Relaxed surfaces of LaAlO (P4/nmm)

Miller indices refer to the conventional cell with roughly a = 4.0 Å, c = 8.3 Å. A slab's termination, or an adsorbate's site, needn't be the most stable one. Unless it was free, the lattice is the bulk crystal's, which may come from another functional.

A (100) slab (16 Al, 16 La and 16 O atoms), relaxed in r2SCAN with the first 18 atoms held:
48
Lattice="4.0739 0 0 0 16.7062 0 0 0 31.9354" pbc="T T F"
O 1.018 0 13.931
La 3.055 1.215 13.931
Al 1.018 4.177 13.931
O 1.018 8.353 13.931
La 3.055 9.568 13.931
Al 1.018 12.53 13.931
O 3.055 0 15.968
Al 3.055 4.177 15.968
La 1.018 7.138 15.968
O 3.055 8.353 15.968
Al 3.055 12.53 15.968
La 1.018 15.492 15.968
O 1.018 0 18.005
La 3.055 1.215 18.005
Al 1.018 4.177 18.005
O 1.018 8.353 18.005
La 3.055 9.568 18.005
Al 1.018 12.53 18.005
O 3.055 8.043 7.738
La 1.018 6.964 7.922
O 1.018 0.156 9.748
Al 3.055 4.827 9.732
O 1.018 8.286 9.73
La 3.055 1.235 9.819
La 3.055 9.45 9.754
Al 1.018 3.674 10.984
Al 1.018 11.706 11.379
O 3.055 0.068 11.802
O 3.055 8.371 11.802
La 1.018 15.577 11.772
La 1.018 7.134 11.869
Al 3.055 4.431 12.407
Al 3.055 12.909 12.37
Al 3.055 12.784 19.529
Al 3.055 4.556 19.566
O 3.055 0.018 20.134
O 3.055 8.421 20.134
La 1.018 15.487 20.067
La 1.018 7.224 20.163
Al 1.018 3.352 20.557
Al 1.018 12.027 20.952
La 3.055 9.588 22.117
La 3.055 1.097 22.181
O 1.018 8.509 22.187
Al 3.055 13.18 22.203
O 1.018 16.64 22.206
La 1.018 15.317 24.013
O 3.055 16.396 24.197

A (100) slab (8 Al, 8 La and 8 O atoms), relaxed in r2SCAN with the first 12 atoms held:
24
Lattice="4.0739 0 0 0 8.3531 0 0 0 29.8985" pbc="T T F"
O 3.055 0 11.894
Al 3.055 4.177 11.894
La 1.018 7.138 11.894
O 1.018 0 13.931
La 3.055 1.215 13.931
Al 1.018 4.177 13.931
O 3.055 0 15.968
Al 3.055 4.177 15.968
La 1.018 7.138 15.968
O 1.018 0 18.005
La 3.055 1.215 18.005
Al 1.018 4.177 18.005
O 3.055 8.259 7.715
La 1.018 7.184 7.832
Al 3.055 5.008 9.375
La 3.055 1.174 9.763
O 1.018 8.345 9.765
Al 1.018 3.805 10.36
Al 3.055 4.548 19.539
O 3.055 0.008 20.133
La 1.018 7.179 20.136
Al 1.018 3.345 20.524
La 3.055 1.169 22.067
O 1.018 0.094 22.184

A (101) slab (8 Al, 8 La and 8 O atoms), relaxed in r2SCAN with the first 12 atoms held:
24
Lattice="4.0739 0 0 0 9.2936 0 0 0 28.4556" pbc="T T F"
Al 1.018 2.415 11.482
O 3.055 7.061 11.482
La 1.018 8.153 12.014
La 3.055 5.077 12.78
Al 3.055 1.522 13.312
O 1.018 6.168 13.312
Al 1.018 0.629 15.143
O 3.055 5.276 15.143
La 1.018 6.367 15.676
La 3.055 3.291 16.442
O 1.018 4.383 16.974
Al 3.055 9.029 16.974
O 3.055 8.941 7.783
La 1.018 0.644 8.28
La 3.055 6.962 9.118
Al 1.018 4.259 9.544
O 1.018 8.07 9.617
Al 3.055 2.739 9.937
Al 1.018 8.705 18.518
O 3.055 3.374 18.839
Al 3.055 7.185 18.911
La 1.018 4.482 19.338
La 3.055 1.506 20.175
O 1.018 2.503 20.673

A (102) slab (10 Al, 10 La and 10 O atoms), relaxed in r2SCAN with the first 10 atoms held:
30
Lattice="4.0739 0 0 0 11.6687 0 0 0 28.7633" pbc="T T F"
O 1.018 3.846 12.194
Al 1.018 9.681 12.194
O 3.055 2.424 13.653
Al 3.055 8.258 13.653
La 3.055 0.132 14.263
La 1.018 3.293 14.501
O 1.018 1.002 15.111
Al 1.018 6.836 15.111
Al 3.055 5.414 16.569
O 3.055 11.248 16.569
O 3.055 8.235 7.662
La 3.055 6.112 8.362
La 1.018 9.191 8.414
Al 3.055 0.444 8.983
O 1.018 6.826 9.126
O 3.055 5.333 10.581
Al 1.018 0.294 10.819
Al 3.055 10.197 10.808
La 3.055 2.972 11.379
La 1.018 6.201 11.512
La 3.055 8.893 17.251
La 1.018 0.454 17.384
Al 3.055 3.132 17.944
Al 1.018 4.897 17.955
O 1.018 9.761 18.183
O 3.055 8.268 19.638
Al 1.018 2.981 19.781
La 3.055 5.903 20.349
La 1.018 8.982 20.401
O 1.018 6.859 21.101

A (103) slab (10 Al, 10 La and 10 O atoms), relaxed in r2SCAN with the first 12 atoms held:
30
Lattice="4.0739 0 0 0 14.8034 0 0 0 25.9844" pbc="T T F"
La 1.018 4.558 11.122
O 1.018 2.191 11.268
Al 3.055 9.593 11.268
O 3.055 0.509 12.417
Al 1.018 7.911 12.417
La 3.055 12.946 12.564
La 1.018 1.195 13.42
Al 3.055 6.229 13.567
O 1.018 13.631 13.567
Al 1.018 4.548 14.716
O 3.055 11.949 14.716
La 3.055 9.582 14.863
O 3.055 7.508 7.937
La 3.055 5.258 8.072
La 1.018 8.274 8.785
O 1.018 5.801 9.009
Al 3.055 11.454 9.247
Al 1.018 13.257 9.535
O 3.055 3.905 10.001
La 3.055 1.442 10.317
Al 1.018 11.01 10.921
Al 3.055 3.13 15.064
La 1.018 12.698 15.667
O 1.018 10.236 15.984
Al 3.055 0.883 16.449
Al 1.018 2.686 16.737
O 3.055 8.339 16.975
La 3.055 5.866 17.2
La 1.018 8.882 17.912
O 1.018 6.632 18.047
